Relaxed point defects in Li2In2GeSe6 (Cc)

Each is one defect in a periodic cell, named by the atoms that it adds and removes. Nearby atoms may have rearranged, and its site needn't be the most stable one. Unless it was free, the lattice is the bulk crystal's, which may come from another functional.

In in place of one Se atom (Ge6In13Li12Se35, charge -1), loosely relaxed in r2SCAN+rVV10:
66
Lattice="-4.4341 0 11.892 12.7635 0 0.0941 6.3817 11.172 0.047" pbc="T T T"
In 4.263 0.5 0.096
Li 12.859 0.712 0.1
In 10.759 4.172 0.186
In 17.102 7.981 0.201
Li 12.613 8.288 0.243
Se 2.227 2.015 0.652
Se 8.632 5.603 0.668
Se 14.993 9.438 0.781
Se 10.972 1.918 1.479
Se 4.528 5.701 1.453
Se 10.902 9.645 1.708
Li 8.465 1.063 1.801
Li 14.722 4.977 1.987
Li 8.361 9.083 2.167
Ge 2.63 1.636 3.025
Ge 8.831 5.384 2.983
Ge 15.146 9.144 3.11
Se 7.927 3.293 3.522
Se 11.068 5.49 3.63
Se 14.069 7.15 3.627
Se 4.67 9.249 3.588
In 5.26 6.729 3.742
Se 7.435 11.051 3.665
In 11.739 2.903 3.814
In 4.969 3.14 3.799
In 5.181 0.003 3.96
Se 1.46 3.553 4.015
Se 7.815 7.208 4.048
Se 14.306 11.021 4.153
Li 10.505 6.754 5.923
Li 4.055 10.389 5.889
Se 10.79 1.827 6.026
Se 4.38 5.736 6.017
In 2.039 6.94 6.027
Se 10.737 9.39 5.953
In 8.454 10.593 6.03
In 8.516 3.098 6.091
Se 6.206 1.857 6.524
Se 12.716 5.486 6.686
Se 6.359 9.151 6.665
Li 4.039 3.393 7.124
Se 8.68 5.36 7.413
Se 2.172 1.648 7.46
Se 14.959 9.17 7.498
Li -0.36 2.115 7.998
Li 6.174 5.988 7.986
Li 12.336 9.589 8.003
Ge 6.527 1.966 8.904
Ge 0.112 5.706 8.908
Ge 6.503 9.398 8.979
Se 2.364 5.584 9.538
Se -1.103 0.106 9.559
Se 5.399 3.91 9.578
In 2.99 0.629 9.713
Se 8.755 1.844 9.657
In 9.415 4.387 9.738
Se 11.699 7.6 9.666
In 3.025 8.147 9.665
Se 8.703 9.266 9.75
Se 5.543 0.091 9.934
Se -0.809 3.821 9.949
Se 5.541 7.52 9.998
Li 1.939 4.422 11.849
Se 2.143 1.803 11.889
Se 8.532 5.552 11.891
Se 2.197 9.238 11.874

In in place of one Se atom (Ge6In13Li12Se35, charge -3), loosely relaxed in r2SCAN+rVV10:
66
Lattice="-4.4341 0 11.892 12.7635 0 0.0941 6.3817 11.172 0.047" pbc="T T T"
In 4.392 0.447 0.163
In 17.141 8.06 0.249
Li 0.317 0.733 0.64
Se 8.74 5.511 0.65
Se 15.03 9.55 0.773
Se 2.506 2.045 0.975
Se 4.547 5.748 1.446
Se 10.928 9.363 1.457
Se 10.989 1.918 1.656
Li 8.462 1.168 1.875
Li 14.76 4.913 1.987
Li 8.414 9.047 2.128
Ge 8.854 5.409 2.976
Ge 15.139 9.219 3.107
In 5.242 2.915 3.287
Ge 2.719 1.73 3.401
Se 8.113 3.307 3.63
Se 14.111 7.195 3.61
Se 4.664 9.311 3.591
Se 7.515 11.041 3.639
Se 11.054 5.631 3.71
In 11.551 11.069 3.658
In 5.204 6.761 3.764
In 11.487 3.03 4
Se 7.768 7.224 3.995
Se 1.259 3.654 4.051
Se 14.264 11.037 4.225
Se 10.738 9.385 5.775
Li 3.306 3.333 5.919
Li 4.078 10.463 5.902
Se 5.589 2.15 5.951
Se 4.319 5.744 5.993
Li 10.398 6.759 5.988
In 2.058 7.03 6.025
In 8.452 10.551 6.03
Se 10.589 1.883 6.189
In 8.079 2.93 6.356
Se 12.718 5.61 6.738
Se 6.321 9.175 6.675
Se 2.016 1.613 7.408
Se 8.625 5.3 7.528
Se 14.997 9.227 7.539
Li 12.32 9.518 7.822
Li -0.472 2.026 8.07
Li 6.074 5.766 8.077
Ge 6.973 1.958 8.715
Ge 0.17 5.742 8.965
Ge 6.532 9.429 8.992
Se 5.729 0.062 9.605
In 3.218 0.73 9.559
Se 5.456 3.682 9.555
Se 2.425 5.64 9.583
Se 8.782 9.339 9.62
Se -1.161 0.063 9.663
Se 11.742 7.63 9.715
In 3.099 8.204 9.712
In 9.469 4.37 9.835
Se -0.735 3.823 9.956
Se 5.606 7.497 9.963
Se 8.765 1.941 10.369
Se 2.262 1.757 11.788
Li 2.002 4.402 11.891
Se 2.259 9.285 11.925
In 6.448 4.007 11.958
Se 8.577 5.584 11.973
Li 8.336 8.242 11.963

In in place of one Se atom (Ge6In13Li12Se35, charge +2, atomic moments summing to 0.7 μB), relaxed in r2SCAN+rVV10:
66
Lattice="-4.4341 0 11.892 12.7635 0 0.0941 6.3817 11.172 0.047" pbc="T T T"
In 10.631 4.307 0.112
Li 6.393 4.5 0.163
In 17.154 7.755 0.21
In 13.751 2.266 0.426
Li 12.923 7.964 0.371
Li 17.292 10.952 0.428
Se 8.637 5.813 0.745
Se 15.141 9.399 0.815
Se 11.02 2.112 1.56
Se 4.512 5.638 1.595
Se 11.037 9.264 1.704
Li 8.344 8.973 2.022
Li 8.325 1.607 2.138
Li 14.77 5.424 2.334
Ge 2.445 1.726 2.677
Ge 8.831 5.528 3.066
Ge 15.233 9.215 3.168
Se 4.709 1.844 3.439
Se 7.602 3.637 3.626
Se 7.641 11.031 3.577
Se 11.088 5.607 3.67
Se 4.714 9.323 3.681
In 5.355 6.769 3.818
Se 13.955 7.373 3.792
In 11.747 10.521 3.889
In 11.785 3.096 3.956
Se 1.571 3.575 3.959
Se 7.878 7.399 4.097
Se 14.297 11.116 4.149
Li 4.11 3.007 5.736
Se 4.417 5.615 5.946
Se 10.767 1.951 6.032
Li 10.592 6.755 5.987
Se 10.763 9.398 6.017
Li 4.095 10.479 5.978
In 8.534 10.767 6.022
In 8.508 3.274 6.055
In 2.165 6.903 6.11
Se 6.388 1.855 6.594
Se 12.81 5.456 6.739
Se 6.409 9.389 6.734
Se 2.285 1.819 7.363
Se 8.629 5.551 7.374
Se 15.042 9.152 7.542
Li -0.295 2.108 8.03
Li 6.035 5.935 7.981
Li 12.489 9.496 7.969
Ge 6.584 2.004 8.909
Ge 0.156 5.673 8.971
Ge 6.452 9.534 9.046
Se 8.841 1.911 9.519
In 9.505 4.514 9.546
In 3.223 0.937 9.595
Se 5.288 3.821 9.603
Se 2.365 5.607 9.712
Se 11.642 7.527 9.711
In 3.018 8.161 9.736
Se 5.656 0.034 9.807
Se -1.052 0.224 9.925
Se -0.812 3.775 9.979
Se 5.569 7.578 9.976
Se 8.63 9.564 10.025
Se 2.398 1.896 11.88
Se 8.652 5.269 11.939
Se 2.098 9.266 11.915
In 7.128 11.084 11.869

In in place of one Se atom (Ge6In13Li12Se35, charge -2, atomic moments summing to 0.6 μB), relaxed in r2SCAN+rVV10:
66
Lattice="-4.4341 0 11.892 12.7635 0 0.0941 6.3817 11.172 0.047" pbc="T T T"
In 4.389 0.49 0.089
Li 12.733 8.273 0.147
In 17.115 8.103 0.18
Li 0.253 0.717 0.566
Se 8.757 5.503 0.661
Se 15.016 9.57 0.767
Se 2.457 2.033 0.899
Se 4.557 5.821 1.415
Se 10.915 9.517 1.567
Se 10.986 1.935 1.673
Li 8.445 1.2 1.878
Li 14.796 4.909 1.967
Li 8.381 9.049 2.107
Ge 8.893 5.381 2.983
Ge 15.107 9.217 3.098
Ge 2.775 1.578 3.259
In 5.151 3.208 3.377
Se 14.107 7.18 3.605
Se 4.622 9.375 3.614
Se 7.47 11.023 3.646
Se 7.996 3.341 3.654
Se 11.1 5.558 3.723
In 5.271 6.857 3.721
In 11.482 11.011 3.902
In 11.648 2.975 4.014
Se 7.843 7.247 3.969
Se 1.465 3.546 4.074
Se 14.173 11.051 4.177
Se 5.502 1.991 5.84
Se 4.402 5.729 5.933
Se 10.664 9.318 5.857
Li 10.395 6.65 5.991
In 2.11 6.986 6.004
Li 4.159 10.422 5.985
Se 10.601 1.848 6.15
Li 3.308 3.328 6.088
In 8.395 10.55 6.052
In 8.066 2.854 6.357
Se 12.771 5.556 6.718
Se 6.333 9.096 6.697
Se 1.976 1.593 7.446
Se 8.608 5.274 7.479
Se 15.018 9.188 7.514
Li 12.354 9.485 7.835
Li -0.508 2.055 8.057
Li 6.1 5.824 8.095
Ge 6.962 1.993 8.716
Ge 0.195 5.73 8.947
Ge 6.536 9.418 9.009
Se 5.457 3.707 9.537
Se -1.173 0.062 9.626
Se 5.733 0.086 9.564
In 3.209 0.733 9.584
Se 2.45 5.629 9.566
Se 11.729 7.615 9.661
In 3.102 8.195 9.705
Se 8.769 9.357 9.691
In 9.472 4.431 9.805
Se -0.744 3.836 9.951
Se 5.61 7.517 10.034
Se 8.759 1.98 10.317
Se 2.248 1.805 11.799
Li 2.007 4.454 11.874
Se 2.241 9.297 11.898
In 6.465 4.016 11.957
Se 8.582 5.603 11.97

One Li vacancy (Ge14In28Li27Se84, charge -1), relaxed in r2SCAN+rVV10:
153
Lattice="8.3293 -7.448 11.9861 -1.9476 -11.172 -11.9391 10.8158 3.724 -11.845" pbc="T T T"
Se 10.078 -7.595 -20.138
Se 6.874 -5.541 -17.879
Li 6.629 -8.188 -17.841
In 10.996 -7.956 -17.722
Se 8.886 -9.404 -17.147
Se 4.769 -9.452 -16.391
Se 11.149 -5.728 -16.34
Li 8.575 -5.252 -15.846
Ge 9.033 -9.19 -14.834
Ge 9.025 -1.751 -14.831
Se 11.269 -9.315 -14.187
Se 7.865 -7.278 -14.194
Se 4.876 -5.577 -14.238
Se 11.269 -1.884 -14.209
Se 14.255 -11.023 -14.127
In 5.523 -10.478 -14.107
In 11.913 -6.762 -14.069
Se 8.063 -11.07 -13.826
Se 8.056 -3.635 -13.826
Se 11.005 1.908 -11.952
Se 11.048 -13.065 -11.895
Se 4.658 -9.34 -11.937
Li 4.406 -6.698 -11.899
Se 11.039 -5.618 -11.893
Li 10.789 -2.972 -11.856
In 2.359 -10.601 -11.787
Li 10.81 -10.42 -11.839
In 8.78 -6.927 -11.757
In 8.832 0.535 -11.763
In 15.179 -10.705 -11.676
Se 0.229 -9.237 -11.27
Se 6.667 -12.946 -11.193
Se 13.067 -9.212 -11.153
Se 6.667 -5.49 -11.198
Se 8.93 -9.163 -10.398
Se 2.544 -5.438 -10.446
Se 8.93 -1.721 -10.399
Se 15.327 -12.919 -10.342
Li 6.354 -9.643 -9.899
Li 12.741 -5.911 -9.851
Li 6.36 -2.18 -9.892
Li 12.773 -13.308 -9.838
Ge 0.415 -9.402 -8.975
Ge 6.798 -13.159 -8.874
Ge 6.809 -5.704 -8.882
Ge 13.199 -9.416 -8.84
Ge 13.188 -1.967 -8.837
Se 9.045 -13.031 -8.256
Se 2.655 -9.315 -8.284
In 3.302 -11.863 -8.179
Se 11.998 -11.307 -8.185
Se 15.427 -9.304 -8.175
Se 5.639 -7.615 -8.249
Se 9.05 -5.587 -8.247
In 3.312 -4.417 -8.167
Se 12.026 -3.882 -8.194
Se 5.64 -0.159 -8.237
Se 9.044 1.863 -8.24
In 16.062 -11.877 -8.104
In 9.705 -8.143 -8.119
In 9.698 -0.689 -8.13
Se 5.839 -11.266 -7.885
Se -0.551 -7.541 -7.921
Se 5.848 -3.819 -7.881
Se 12.227 -0.07 -7.865
Se 12.226 -14.98 -7.849
Se 12.229 -7.531 -7.834
Se 2.44 -12.99 -5.989
Li 2.18 -8.196 -5.958
Se 2.441 -5.556 -5.996
Li 8.576 -11.921 -5.912
Se 8.817 -9.274 -5.944
Se 15.204 -5.547 -5.889
Li 8.578 -4.469 -5.904
Se 8.825 -1.826 -5.948
In 6.56 -15.425 -5.76
In 12.949 -11.69 -5.762
Li 14.963 -8.193 -5.842
In 6.558 -7.968 -5.81
In 0.177 -4.251 -5.849
In 12.946 -4.238 -5.755
Li 14.965 -0.742 -5.844
In 6.564 -0.52 -5.803
Se 4.443 -9.399 -5.255
Se 4.458 -1.965 -5.252
Se 10.831 -13.124 -5.21
Se 17.213 -9.421 -5.16
Se 10.832 -5.677 -5.201
Se 6.717 -13.155 -4.462
Se 6.713 -5.726 -4.457
Se 13.095 -9.448 -4.404
Se 13.087 -1.998 -4.411
Li 4.139 -5.247 -3.955
Li 10.518 -16.419 -3.892
Li 4.142 -12.723 -3.939
Li 10.524 -8.972 -3.905
Li 10.519 -1.529 -3.901
Li 16.912 -5.255 -3.835
Ge 4.629 -16.657 -2.9
Ge 10.963 -12.916 -2.892
Ge 4.59 -9.192 -2.939
Ge 10.977 -5.457 -2.885
Ge 4.585 -1.74 -2.932
Se 6.866 -16.743 -2.316
Se 9.812 -10.992 -2.257
Se 6.831 -9.302 -2.3
Se 3.434 -7.274 -2.302
Se 13.213 -5.577 -2.253
Se 6.832 -1.859 -2.308
Se 3.431 0.172 -2.306
In 7.456 -14.218 -2.182
Se 16.18 -7.299 -2.204
In 7.478 -6.747 -2.174
Se 9.798 -3.553 -2.249
In 1.087 -3.042 -2.178
In 13.859 -10.473 -2.125
In 13.895 -3.018 -2.137
Se 10.008 -14.784 -1.874
Se 3.631 -11.075 -1.933
Se 10.01 -7.345 -1.889
Se 3.636 -3.635 -1.938
Se 16.391 -3.638 -1.821
Se 6.59 -13.058 -0.011
Li 6.363 -10.424 0.044
Se 6.606 -5.613 0.003
Li 6.346 -2.96 0.04
Se 12.981 -9.34 0.053
In 4.347 -6.921 0.141
Li 12.745 -6.696 0.089
In 10.724 -10.651 0.181
In 10.741 -3.194 0.184
Se 8.618 -9.205 0.746
Se 2.233 -5.492 0.69
Se 15.007 -5.522 0.781
Se 4.502 -9.16 1.494
Se 10.879 -5.436 1.537
Se 4.485 -1.698 1.48
Li 1.872 -2.138 1.932
Li 8.291 -13.392 2.025
Li 8.307 -5.911 2.051
Ge 8.751 -9.427 3.063
Ge 15.137 -5.698 3.092
Se 7.6 -11.35 3.688
Se 10.993 -9.31 3.699
Se 4.611 -5.582 3.653
Se 7.596 -3.901 3.716
In 5.261 -8.135 3.78
In 11.644 -4.414 3.822
Se 7.792 -7.541 4.068
Se 10.773 -5.55 5.995
Li 10.524 -8.201 6.054
Se 6.392 -5.683 6.709
Se 8.669 -9.479 7.495

Li in place of one In atom (Ge14In27Li29Se84, charge -2), relaxed in r2SCAN+rVV10:
154
Lattice="8.3293 -7.448 11.9861 -1.9476 -11.172 -11.9391 10.8158 3.724 -11.845" pbc="T T T"
Se 10.148 -7.627 -20.186
Se 6.922 -5.567 -17.902
Li 6.615 -8.072 -17.816
In 10.959 -7.934 -17.736
Se 8.862 -9.389 -17.153
Se 4.75 -9.431 -16.404
Se 11.101 -5.723 -16.347
Li 8.454 -5.247 -15.906
Ge 9.007 -1.726 -14.865
Ge 9 -9.178 -14.837
Se 11.231 -9.306 -14.176
Se 7.824 -7.279 -14.185
Se 4.831 -5.558 -14.172
Se 11.249 -1.846 -14.211
Se 14.24 -10.972 -14.122
In 5.502 -10.451 -14.121
In 11.885 -6.756 -14.096
Se 8.032 -11.069 -13.847
Se 8.042 -3.599 -13.84
Se 11.041 -13.045 -11.896
Se 4.646 -9.325 -11.937
Li 4.372 -6.67 -11.87
Se 11.023 -5.615 -11.912
Li 10.779 -2.961 -11.872
Se 11.03 1.863 -11.918
In 2.362 -10.599 -11.754
Li 10.85 -10.377 -11.795
In 8.769 -6.927 -11.766
In 8.777 0.556 -11.775
In 15.162 -10.71 -11.6
Se 0.226 -9.213 -11.267
Se 6.65 -12.913 -11.208
Se 13.066 -9.174 -11.158
Se 6.664 -5.468 -11.213
Se 8.909 -9.157 -10.4
Se 2.513 -5.403 -10.445
Se 8.93 -1.684 -10.415
Se 15.33 -12.894 -10.349
Li 6.331 -9.626 -9.886
Li 12.747 -5.97 -9.898
Li 6.346 -2.159 -9.933
Li 12.854 -13.212 -9.802
Ge 6.79 -13.134 -8.888
Ge 0.38 -9.336 -8.926
Ge 6.806 -5.684 -8.899
Ge 13.275 -9.41 -8.83
Ge 13.176 -1.964 -8.848
Se 2.69 -9.344 -8.431
Se 9.038 -13.011 -8.28
Se 5.604 -7.575 -8.276
Se 9.044 -5.595 -8.26
Se 5.648 -0.135 -8.263
Se 9.044 1.911 -8.262
In 3.277 -11.868 -8.177
Se 11.957 -11.246 -8.186
Se 15.47 -9.364 -8.225
In 3.295 -4.376 -8.18
Se 12.035 -3.895 -8.235
Li 16.125 -11.892 -8.074
In 9.734 -8.161 -8.123
In 9.674 -0.633 -8.136
Se 12.219 -14.955 -7.854
Se 5.823 -11.266 -7.868
Se -0.492 -7.517 -7.851
Se 12.235 -7.515 -7.859
Se 5.841 -3.786 -7.912
Se 12.22 -0.077 -7.847
Li 1.915 -8.068 -6.212
Se 2.416 -12.975 -5.981
Se 8.768 -9.25 -5.953
Li 14.929 -8.234 -5.996
Se 2.447 -5.472 -5.981
Se 8.804 -1.801 -5.967
Li 8.6 -11.912 -5.911
Se 15.188 -5.544 -5.921
Li 8.569 -4.453 -5.94
In 0.143 -4.237 -5.89
Li 14.947 -0.717 -5.867
In 6.551 -15.396 -5.806
In 13.071 -11.752 -5.83
In 6.505 -7.95 -5.832
In 12.936 -4.237 -5.784
In 6.546 -0.488 -5.815
Se 4.311 -9.263 -5.312
Se 4.429 -1.922 -5.261
Se 10.844 -13.103 -5.226
Se 17.191 -9.403 -5.187
Se 10.812 -5.655 -5.219
Se 6.709 -13.157 -4.465
Se 6.702 -5.7 -4.484
Se 13.076 -9.465 -4.448
Se 13.077 -1.997 -4.429
Li 4.135 -5.217 -3.958
Li 10.505 -16.372 -3.926
Li 4.123 -12.737 -3.938
Li 10.53 -8.996 -3.939
Li 16.889 -5.241 -3.909
Li 10.507 -1.504 -3.928
Ge 4.534 -9.154 -2.994
Ge 4.565 -16.599 -2.948
Ge 10.952 -12.895 -2.919
Ge 10.951 -5.444 -2.904
Ge 4.571 -1.703 -2.94
Se 6.82 -16.747 -2.361
Se 6.788 -9.288 -2.379
Se 9.784 -10.982 -2.269
Se 3.423 -7.23 -2.302
Se 13.191 -5.559 -2.268
Se 9.795 -3.529 -2.261
Se 6.82 -1.844 -2.331
Se 3.439 0.215 -2.295
In 7.446 -14.187 -2.161
In 13.837 -10.457 -2.179
Se 16.196 -7.248 -2.229
In 7.455 -6.745 -2.211
In 1.064 -3.015 -2.242
In 13.856 -3.002 -2.135
Se 3.609 -11.043 -1.968
Se 9.99 -14.776 -1.902
Se 9.987 -7.337 -1.921
Se 3.606 -3.593 -1.949
Se 16.377 -3.634 -1.928
Li 6.229 -17.793 0.033
Se 6.588 -13.044 -0.008
Li 6.359 -10.427 -0.006
Se 12.969 -9.32 0.02
Se 6.602 -5.595 -0.029
Li 6.362 -2.947 0.011
In 4.341 -6.899 0.132
Li 12.735 -6.681 0.078
In 10.714 -10.636 0.16
In 10.731 -3.154 0.177
Se 8.605 -9.184 0.71
Se 2.221 -5.465 0.68
Se 14.982 -5.485 0.762
Se 4.504 -9.137 1.465
Se 10.867 -5.408 1.515
Se 4.506 -1.72 1.46
Li 8.302 -5.896 2.014
Li 1.937 -2.168 1.965
Li 8.234 -13.431 2.099
Ge 8.744 -9.406 3.029
Ge 15.135 -5.66 3.083
Se 4.605 -5.572 3.623
Se 7.553 -11.296 3.664
Se 10.991 -9.262 3.657
Se 7.594 -3.889 3.678
In 5.254 -8.133 3.758
In 11.648 -4.388 3.799
Se 7.787 -7.513 4.03
Li 10.505 -8.177 6.012
Se 10.758 -5.531 5.97
Se 6.371 -5.636 6.664
Se 8.642 -9.438 7.459
